Relaxed structures: Fd-3m LiGa(110) on F-43m BN(110)

1 cell of LiGa(110) on 3 of BN(110), with [1-10] along [1-1-2]; the film is strained by +1.9% and +1.9% in the plane and −0.4% along its normal. The learned potential PET-MAD placed the film on the substrate, for up to three pairs of terminations. DFT then relaxed up to 6 Å on each side of the interface, with the rest of the substrate held and the rest of the film rigid, and the same atoms of each slab alone.

The interface (33 B, 12 Ga, 12 Li and 33 N atoms), relaxed in r2SCAN+rVV10:
90
Lattice="2.5531 3.6106 0 -5.1061 3.6106 0 0 0 40.32" pbc="T T F"
N -3.83 2.765 6.661
N -1.277 2.765 6.661
N 1.276 2.765 6.661
B -2.554 3.421 6.88
B 0 3.421 6.88
B -2.554 7.031 6.88
N 0 0.923 7.902
B -1.277 1.801 7.884
N -2.553 4.534 7.902
N 0 4.534 7.902
B -3.83 5.412 7.884
B -1.277 5.412 7.884
N -1.277 2.706 9.209
N 1.276 2.706 9.209
B -2.553 3.607 9.225
B 0 3.607 9.225
N -1.277 6.317 9.209
B -2.553 7.217 9.225
N 0 0.903 10.477
B -1.276 1.805 10.477
B 1.277 1.805 10.477
N -2.553 4.513 10.477
N 0 4.513 10.477
B -1.276 5.416 10.477
B 0 0 11.754
N -3.83 2.708 11.754
N -1.276 2.708 11.754
N 1.276 2.708 11.754
B -2.553 3.611 11.754
B 0 3.611 11.754
N 0 0.903 13.031
B -1.276 1.805 13.031
B 1.277 1.805 13.031
N -2.553 4.513 13.031
N 0 4.513 13.031
B -1.276 5.416 13.031
B 0 0 14.307
N -3.83 2.708 14.307
N -1.276 2.708 14.307
N 1.276 2.708 14.307
B -2.553 3.611 14.307
B 0 3.611 14.307
N 0 0.903 15.584
B -1.276 1.805 15.584
B 1.277 1.805 15.584
N -2.553 4.513 15.584
N 0 4.513 15.584
B -1.276 5.416 15.584
N -1.28 2.706 16.849
B -2.552 3.601 16.828
N 1.277 2.711 16.853
B -0.001 3.609 16.877
B 2.55 3.61 16.851
N -1.277 6.315 16.858
N -2.553 4.536 18.14
N 0.002 0.931 18.162
B -1.288 1.801 18.172
B 1.275 1.823 18.166
N 0.003 4.517 18.177
B -1.259 5.393 18.162
B -2.551 3.431 19.121
B -2.555 7.099 19.239
N 1.315 2.728 19.391
N -3.821 2.762 19.422
N -1.316 2.753 19.391
B 0.001 3.518 19.453
Li -2.358 2.259 20.996
Li -2.661 5.703 21.041
Ga 0.168 3.587 21.774
Ga 0.042 1.022 21.936
Li 1.501 2.731 23.782
Ga -3.596 3.653 23.807
Ga -1.149 4.644 23.806
Li -1.278 2.024 23.868
Ga 0.163 1.004 25.993
Li -2.405 2.819 26.047
Ga 0.173 3.702 26.031
Li -2.383 5.512 26.024
Li -1.086 1.883 28.231
Li 1.445 2.8 28.231
Ga -3.661 3.702 28.23
Ga -1.087 4.589 28.231
Li -2.348 2.775 30.363
Li -2.401 5.52 30.366
Ga 0.157 0.999 30.453
Ga 0.195 3.681 30.453
Ga -3.577 3.65 32.543
Ga -1.169 4.655 32.55
Li -1.217 1.981 32.787
Li 1.579 2.714 32.786

The strained slab of Fd-3m LiGa(110) alone (12 Ga and 12 Li atoms), relaxed in r2SCAN+rVV10:
24
Lattice="2.5531 3.6106 0 -5.1061 3.6106 0 0 0 25.6" pbc="T T F"
Li -2.135 2.669 7.001
Li -2.417 5.577 7.001
Ga 0.199 1.018 7.363
Ga 0.355 3.616 7.364
Ga -3.528 3.652 9.406
Ga -1.025 4.591 9.406
Li -1.039 1.893 9.519
Li 1.592 2.74 9.52
Ga 0.285 0.955 11.687
Li -2.295 2.779 11.675
Ga 0.267 3.676 11.688
Li -2.258 5.462 11.676
Li -0.989 1.857 13.888
Li 1.542 2.774 13.889
Ga -3.565 3.676 13.888
Ga -0.99 4.563 13.888
Li -2.251 2.748 16.02
Li -2.304 5.494 16.023
Ga 0.253 0.973 16.11
Ga 0.292 3.655 16.11
Ga -3.48 3.624 18.201
Ga -1.073 4.629 18.208
Li -1.12 1.955 18.444
Li 1.676 2.688 18.443
